Relaxed structures from a DFT study of these cases:
- (1,3-cyclohexadiene)(p-cymene)ruthenium adsorbed on β-Si3N4(0001) with 6.0 OH and 6.0 NH per nm²
- the reaction O-H* + Ru(cymene)(chd) → O-Ru(cymene)(chd·H)* (Ru(cymene)(chd) = (1,3-cyclohexadiene)(p-cymene)ruthenium) on β-Si3N4(0001) with 6.0 OH and 6.0 NH per nm²
- the reaction O-H* + Ru(cymene)(chd) → O-Ru(chd)(cymene·H)* (Ru(cymene)(chd) = (1,3-cyclohexadiene)(p-cymene)ruthenium) on β-Si3N4(0001) with 6.0 OH and 6.0 NH per nm²
- the reaction Ru(cymene)(chd) → Ru(cymene)* + chd (Ru(cymene)(chd) = (1,3-cyclohexadiene)(p-cymene)ruthenium) on β-Si3N4(0001) with 6.0 OH and 6.0 NH per nm²

They can include metastable forms and reference structures, such as a clean host or a free molecule. Learned potentials proposed many of the starting structures, and made any amorphous part.

A slab (C16H58N60O9RuSi45), relaxed in r2SCAN+rVV10 with the first 60 atoms held:
189
Lattice="13.1581 0 0 -6.5791 11.3953 0 0 0 30" pbc="T T F"
H 10.907 0.976 6
H 6.859 1.361 6
H 1.971 1.461 6
H 4.328 4.775 6
H 0.28 5.159 6
H 8.55 5.26 6
H -2.251 8.573 6
H 6.859 8.958 6
H 1.971 9.058 6
H 4.546 1.866 6.36
H -0.657 2.727 6.36
H 9.268 3.005 6.359
H -2.033 5.664 6.36
H 5.922 6.525 6.36
H 2.69 6.803 6.359
H 4.546 9.463 6.36
H -0.657 10.323 6.36
H -3.89 10.602 6.359
N 8.772 0 7.197
Si 10.487 0.212 7.197
Si 7.731 1.378 7.197
Si 1.52 2.207 7.197
N -0.203 2.392 7.197
N 4.609 2.426 7.197
N 8.752 2.779 7.197
N 2.193 3.798 7.197
Si 3.908 4.011 7.197
Si 1.152 5.177 7.197
Si 8.099 6.006 7.197
N -1.97 6.225 7.197
N 6.376 6.19 7.197
N 2.173 6.577 7.197
N -4.386 7.597 7.197
Si -2.672 7.809 7.197
Si 7.731 8.975 7.197
Si 1.52 9.804 7.197
N -0.203 9.989 7.197
N 4.609 10.023 7.197
N -4.406 10.375 7.197
N 4.386 0 8.649
N 10.985 1.02 8.649
N 1.97 1.372 8.649
N 6.782 1.406 8.649
Si 5.059 1.591 8.649
Si -1.152 2.42 8.649
Si 9.251 3.586 8.649
N -2.193 3.798 8.649
N 4.406 4.818 8.649
N 0.203 5.205 8.649
N 8.549 5.171 8.649
Si -1.52 5.39 8.649
Si 5.427 6.218 8.649
Si 2.672 7.384 8.649
N 4.386 7.597 8.649
N -2.173 8.617 8.649
N 1.97 8.969 8.649
N 6.782 9.003 8.649
Si 5.059 9.188 8.649
Si -1.152 10.017 8.649
Si -3.908 11.183 8.649
N 8.772 0.001 10.124
Si 10.494 0.197 10.096
Si 7.738 1.392 10.096
Si 1.514 2.206 10.122
N -0.215 2.393 10.1
N 4.616 2.414 10.096
N 8.767 2.79 10.098
N 2.195 3.801 10.12
Si 3.913 3.999 10.098
Si 1.162 5.187 10.092
Si 8.083 6.007 10.098
N -1.972 6.208 10.093
N 6.357 6.188 10.1
N 2.185 6.59 10.097
N 8.772 7.595 10.12
Si -2.669 7.798 10.1
Si 7.737 8.986 10.098
Si 1.5 9.807 10.097
N -0.224 9.994 10.103
N 4.611 10.002 10.099
N -4.397 10.389 10.108
N 11.007 0.985 11.549
N 6.797 1.436 11.547
N 0.214 5.233 11.534
Si -1.508 5.379 11.546
N 1.937 8.973 11.549
N 6.79 8.973 11.54
N 4.379 0.007 11.65
N 1.954 1.401 11.588
Si 5.07 1.588 11.557
Si -1.149 2.398 11.566
Si 9.251 3.602 11.557
N 4.415 4.792 11.554
N 8.519 5.17 11.55
Si 5.413 6.202 11.561
Si 2.661 7.403 11.558
N -2.171 8.596 11.555
Si 5.08 9.171 11.554
Si -1.179 10.011 11.563
Si -3.933 11.213 11.581
N -2.187 3.789 11.653
N 4.379 7.591 11.66
N -2.045 6.226 12.943
Si 10.471 0.21 13.007
Si 7.739 1.359 13.004
N -0.171 2.424 12.993
N 4.556 2.437 12.973
N 8.775 2.727 12.964
Si 3.875 4.018 13.016
Si 1.145 5.164 12.996
Si 8.113 6.019 13.014
N 6.406 6.216 12.974
N 2.176 6.54 12.969
Si -2.691 7.822 13.024
Si 7.733 8.972 13.013
Si 1.525 9.813 13.013
N -0.176 10.023 12.969
N 4.563 10.023 12.969
N -4.463 10.358 12.956
Si 1.551 2.184 13.124
N 2.194 11.389 13.149
N 2.179 3.814 13.156
N 8.767 7.603 13.158
H 3.995 1.818 13.568
H 9.554 2.62 13.614
H -0.469 3.197 13.588
H -2.522 5.603 13.594
H 2.959 6.423 13.612
H 6.111 6.95 13.618
H 4.061 9.4 13.603
H -0.479 10.736 13.633
H -4.464 10.978 13.774
H 11.843 1.465 14.104
H 5.979 1.931 14.121
H -0.634 5.79 14.093
H 5.964 9.535 14.136
H 8.457 4.222 14.206
H 5.274 5.207 14.201
H 1.875 8.015 14.194
H -1.247 8.949 14.204
O 10.955 1.09 14.292
O 6.746 1.351 14.295
O 4.365 4.876 14.323
O 0.112 5.179 14.263
O 8.628 5.174 14.315
O 6.726 8.945 14.306
O 2.041 8.968 14.315
O 2.09 1.375 14.38
O -2.132 8.574 14.35
H -2.488 11.276 14.625
H 4.685 2.199 15.641
H -0.324 2.403 15.584
H 6.308 11.334 15.632
C 4.148 0.04 15.694
H 1.187 4.213 15.917
H -3.329 9.574 16.146
C 4.461 1.331 16.245
C 0.135 0.511 16.459
Ru 2.396 0.948 16.579
C -0.224 1.964 16.575
H 7.114 9.257 16.614
C -2.911 10.471 16.586
C 1.141 4.111 17.003
H -0.998 4.565 17.011
H -1.193 2.117 17.077
H 3.302 4.155 17.184
H 0.046 5.971 17.193
C 0.923 2.646 17.272
H 2.527 5.731 17.262
C -0.075 4.922 17.47
C -5.875 11.195 17.512
C 4.285 1.425 17.635
C 2.431 4.688 17.568
C 7.202 9.705 17.604
H -1.472 9.649 17.904
C -2.33 10.329 17.969
H 4.349 2.419 18.067
H -5.093 9.28 18.116
H 6.309 9.435 18.176
C 1.532 1.984 18.33
C 1.454 0.56 18.467
C 4.668 0.29 18.551
H -0.185 4.861 18.557
H -3.047 9.831 18.626
H 5.752 0.332 18.706
H 2.452 4.668 18.661
H 2.203 2.516 18.992
H 1.932 0.062 19.3
H 4.222 0.446 19.537

A slab (C10H50N60O9RuSi45), relaxed in r2SCAN+rVV10 with the first 60 atoms held:
175
Lattice="13.1581 0 0 -6.5791 11.3953 0 0 0 30" pbc="T T F"
H 10.907 0.976 6
H 6.859 1.361 6
H 1.971 1.461 6
H 4.328 4.775 6
H 0.28 5.159 6
H 8.55 5.26 6
H -2.251 8.573 6
H 6.859 8.958 6
H 1.971 9.058 6
H 4.546 1.866 6.36
H -0.657 2.727 6.36
H 9.269 3.005 6.359
H -2.033 5.664 6.36
H 5.922 6.525 6.36
H 2.689 6.803 6.359
H 4.546 9.463 6.36
H -0.657 10.323 6.36
H -3.89 10.602 6.359
N 8.772 0 7.197
Si 10.487 0.212 7.197
Si 7.731 1.379 7.197
Si 1.52 2.207 7.197
N -0.203 2.392 7.197
N 4.609 2.426 7.197
N 8.752 2.779 7.197
N 2.193 3.798 7.197
Si 3.908 4.011 7.197
Si 1.152 5.177 7.197
Si 8.099 6.006 7.197
N -1.97 6.225 7.197
N 6.376 6.191 7.197
N 2.173 6.577 7.197
N -4.386 7.597 7.197
Si -2.672 7.809 7.197
Si 7.731 8.975 7.197
Si 1.52 9.804 7.197
N -0.203 9.989 7.197
N 4.609 10.023 7.197
N -4.406 10.375 7.197
N 4.386 0 8.649
N 10.985 1.02 8.649
N 1.97 1.372 8.649
N 6.783 1.406 8.649
Si 5.059 1.591 8.649
Si -1.152 2.42 8.649
Si 9.251 3.586 8.649
N -2.193 3.799 8.649
N 4.406 4.818 8.649
N 0.203 5.205 8.649
N 8.549 5.171 8.649
Si -1.52 5.389 8.649
Si 5.427 6.218 8.649
Si 2.672 7.384 8.649
N 4.386 7.597 8.649
N -2.173 8.617 8.649
N 1.97 8.969 8.649
N 6.782 9.003 8.649
Si 5.059 9.188 8.649
Si -1.152 10.017 8.649
Si -3.908 11.183 8.649
Si 10.493 0.193 10.097
Si 7.743 1.388 10.096
Si 1.502 2.209 10.093
N -0.223 2.393 10.101
N 4.617 2.416 10.098
N 8.768 2.789 10.099
N 2.189 3.799 10.139
Si 3.911 4.003 10.108
Si 1.159 5.191 10.097
Si 8.089 6.009 10.097
N -1.962 6.208 10.098
N 6.36 6.187 10.1
N 2.181 6.59 10.096
N -4.385 7.6 10.119
Si -2.666 7.797 10.098
Si 7.738 8.99 10.102
Si 1.503 9.805 10.098
N -0.221 9.997 10.099
N 4.614 10.002 10.101
N -4.395 10.392 10.099
N 2.194 11.392 10.118
N 1.945 1.386 11.54
N 6.804 1.421 11.547
N 0.22 5.219 11.548
N 8.565 5.187 11.537
N -2.157 8.594 11.547
N 1.937 8.969 11.55
N 10.992 0.985 11.553
Si 5.085 1.595 11.559
Si -1.167 2.389 11.563
Si 9.248 3.605 11.561
N 4.383 4.806 11.565
Si -1.506 5.377 11.556
Si 5.418 6.198 11.567
Si 2.668 7.401 11.557
N 6.796 9.02 11.551
Si 5.079 9.174 11.565
Si -1.166 10.009 11.562
Si -3.914 11.203 11.564
N 4.387 0.009 11.664
N -2.186 3.787 11.669
N 4.383 7.592 11.652
N 6.442 6.187 12.92
Si 10.467 0.211 13.021
Si 7.733 1.359 13.014
Si 1.531 2.209 13.008
N -0.165 2.376 12.977
N 4.594 2.466 12.959
N 8.756 2.733 12.964
Si 1.131 5.179 13.026
Si 8.12 6.014 13.008
N -2.024 6.239 12.961
N 2.185 6.528 12.964
Si -2.69 7.825 13.013
Si 7.719 8.938 13.026
Si 1.533 9.81 13.017
N -0.17 10.02 12.971
N 4.566 10.032 12.972
N -4.403 10.311 12.951
Si 3.918 4.033 13.053
N -4.379 7.594 13.148
N 2.19 11.39 13.147
N 2.186 3.801 13.251
H 9.517 2.659 13.638
H -2.522 5.621 13.604
H 2.968 6.429 13.612
H 4.112 9.407 13.638
H -3.642 10.241 13.626
H -0.473 10.737 13.631
H 4.188 1.842 13.654
H -0.466 3.061 13.671
H 5.957 6.329 13.798
H -0.659 5.82 14.052
O 2.285 1.294 14.181
H 1.881 8.021 14.227
H -1.301 9.002 14.228
H 6.027 9.575 14.247
H 1.894 0.419 14.326
O 10.916 1.073 14.336
O 6.762 1.32 14.329
H 11.839 1.363 14.296
H 6.068 1.995 14.298
H 8.414 4.25 14.267
O 4.409 4.999 14.287
O 0.09 5.225 14.272
O 8.643 5.19 14.32
O -2.213 8.678 14.32
O 2.05 8.973 14.32
O 6.778 8.971 14.355
H 4.023 4.573 15.096
Ru 2.186 3.029 15.503
H 3.508 0.024 16.014
H 1.358 6.507 16.099
H 3.124 6.472 16.297
H 1.013 0.09 16.669
H -0.054 4.617 16.745
C 2.172 6.167 16.739
H -3.707 9.964 16.796
C 0.83 4.027 16.949
C 2.103 4.681 16.943
C -3.493 11.024 16.942
H -0.236 2.149 17.191
C 0.729 2.645 17.178
C 1.929 1.883 17.3
C 3.283 3.941 17.25
C 1.819 0.372 17.362
C 3.198 2.542 17.399
H 4.234 4.454 17.359
H 4.097 1.959 17.556
H 2.079 6.687 17.697
H -2.718 11.098 17.709
H -5.321 10.251 18.811
C -5.19 11.334 18.767
H 0.451 0.411 19.06
H 2.151 0.22 19.498

A slab (C10H50N60O9RuSi45), relaxed in r2SCAN+rVV10 with the first 60 atoms held:
175
Lattice="13.1581 0 0 -6.5791 11.3953 0 0 0 30" pbc="T T F"
H 10.907 0.976 6
H 6.859 1.361 6
H 1.971 1.461 6
H 4.328 4.775 6
H 0.28 5.159 6
H 8.55 5.26 6
H -2.251 8.573 6
H 6.859 8.958 6
H 1.971 9.058 6
H 4.546 1.866 6.36
H -0.657 2.727 6.36
H 9.268 3.005 6.359
H -2.033 5.664 6.36
H 5.922 6.525 6.36
H 2.69 6.803 6.359
H 4.546 9.463 6.36
H -0.657 10.323 6.36
H -3.89 10.602 6.359
N 8.772 0 7.197
Si 10.487 0.212 7.197
Si 7.731 1.378 7.197
Si 1.52 2.207 7.197
N -0.203 2.392 7.197
N 4.609 2.426 7.197
N 8.752 2.779 7.197
N 2.193 3.798 7.197
Si 3.908 4.011 7.197
Si 1.152 5.177 7.197
Si 8.099 6.006 7.197
N -1.97 6.225 7.197
N 6.376 6.19 7.197
N 2.173 6.577 7.197
N -4.386 7.597 7.197
Si -2.672 7.809 7.197
Si 7.731 8.975 7.197
Si 1.52 9.804 7.197
N -0.203 9.989 7.197
N 4.609 10.023 7.197
N -4.406 10.375 7.197
N 4.386 0 8.649
N 10.985 1.02 8.649
N 1.97 1.372 8.649
N 6.782 1.406 8.649
Si 5.059 1.591 8.649
Si -1.152 2.42 8.649
Si 9.251 3.586 8.649
N -2.193 3.798 8.649
N 4.406 4.818 8.649
N 0.203 5.205 8.649
N 8.549 5.171 8.649
Si -1.52 5.39 8.649
Si 5.427 6.218 8.649
Si 2.672 7.384 8.649
N 4.386 7.597 8.649
N -2.173 8.617 8.649
N 1.97 8.969 8.649
N 6.782 9.003 8.649
Si 5.059 9.188 8.649
Si -1.152 10.017 8.649
Si -3.908 11.183 8.649
Si 10.494 0.194 10.098
Si 7.743 1.388 10.097
Si 1.502 2.212 10.087
N -0.223 2.394 10.102
N 4.615 2.415 10.097
N 8.768 2.79 10.1
N 2.187 3.799 10.141
Si 3.911 4.004 10.111
Si 1.158 5.193 10.099
Si 8.087 6.009 10.097
N -1.961 6.209 10.098
N 6.358 6.187 10.101
N 2.181 6.591 10.097
N -4.386 7.601 10.116
Si -2.667 7.797 10.098
Si 7.737 8.989 10.103
Si 1.505 9.805 10.098
N -0.22 9.998 10.099
N 4.615 10.003 10.102
N -4.394 10.391 10.1
N 2.195 11.393 10.119
N 1.951 1.381 11.531
N 6.802 1.42 11.547
N 8.569 5.191 11.536
N -2.159 8.597 11.546
N 1.937 8.969 11.55
N 10.994 0.989 11.552
Si 5.084 1.597 11.56
Si -1.165 2.393 11.566
Si 9.247 3.608 11.561
N 4.374 4.807 11.566
N 0.219 5.222 11.551
Si -1.507 5.381 11.558
Si 5.414 6.196 11.57
Si 2.668 7.402 11.56
N 6.797 9.026 11.553
Si 5.079 9.177 11.569
Si -1.163 10.009 11.561
Si -3.909 11.196 11.564
N 4.388 0.008 11.664
N -2.185 3.789 11.671
N 4.383 7.595 11.654
N 6.445 6.188 12.917
Si 10.462 0.217 13.018
Si 7.728 1.362 13.015
Si 1.543 2.214 12.976
N -0.156 2.388 12.977
N 4.589 2.47 12.951
N 8.75 2.738 12.965
Si 1.128 5.184 13.032
Si 8.121 6.02 13.005
N -2.025 6.243 12.962
N 2.182 6.533 12.971
Si -2.69 7.829 13.012
Si 7.718 8.944 13.029
Si 1.534 9.812 13.017
N -0.169 10.02 12.97
N 4.567 10.041 12.974
N -4.409 10.329 12.965
Si 3.918 4.036 13.066
N -4.378 7.602 13.142
N 2.187 11.394 13.143
N 2.178 3.804 13.268
H 9.511 2.66 13.639
H -2.525 5.626 13.604
H 2.976 6.415 13.604
H 4.124 9.416 13.646
H -3.638 10.239 13.626
H -0.474 10.736 13.63
H 4.225 1.868 13.686
H -0.449 3.097 13.652
H 5.953 6.296 13.797
H -0.665 5.812 14.068
O 2.215 1.37 14.231
H 1.888 8.018 14.207
H -1.302 9.004 14.228
H 1.923 0.452 14.345
O 10.898 1.099 14.325
O 6.769 1.313 14.337
H 11.819 1.398 14.277
H 8.417 4.258 14.265
O 4.408 5.038 14.268
O 0.083 5.212 14.275
O 8.648 5.198 14.317
O -2.216 8.688 14.317
O 2.05 8.972 14.318
H 6.047 9.586 14.283
H 6.095 2.007 14.361
O 6.778 8.955 14.356
H 4.008 4.57 15.068
H 0.135 0.377 15.551
Ru 2.311 3.125 15.572
H 1.291 5.686 16.515
C 0.125 0.098 16.607
H 3.661 6.397 16.587
H 5.918 10.747 16.743
C 1.57 4.689 16.838
H -5.503 11.009 16.84
H -0.497 3.985 16.87
C 0.542 3.716 17.024
H 4.935 5.279 17.09
H 12.06 1.743 17.2
C 2.942 4.452 17.174
C 0.901 2.406 17.326
C 3.909 5.595 17.283
C -0.132 1.316 17.493
C 2.303 2.117 17.467
C 3.306 3.122 17.514
H 2.613 1.086 17.61
H 4.328 2.867 17.764
H 3.873 6.016 18.293
C -0.219 0.894 18.964
H 12.157 0.145 19.104
H 0.727 0.459 19.295
H -0.439 1.749 19.605
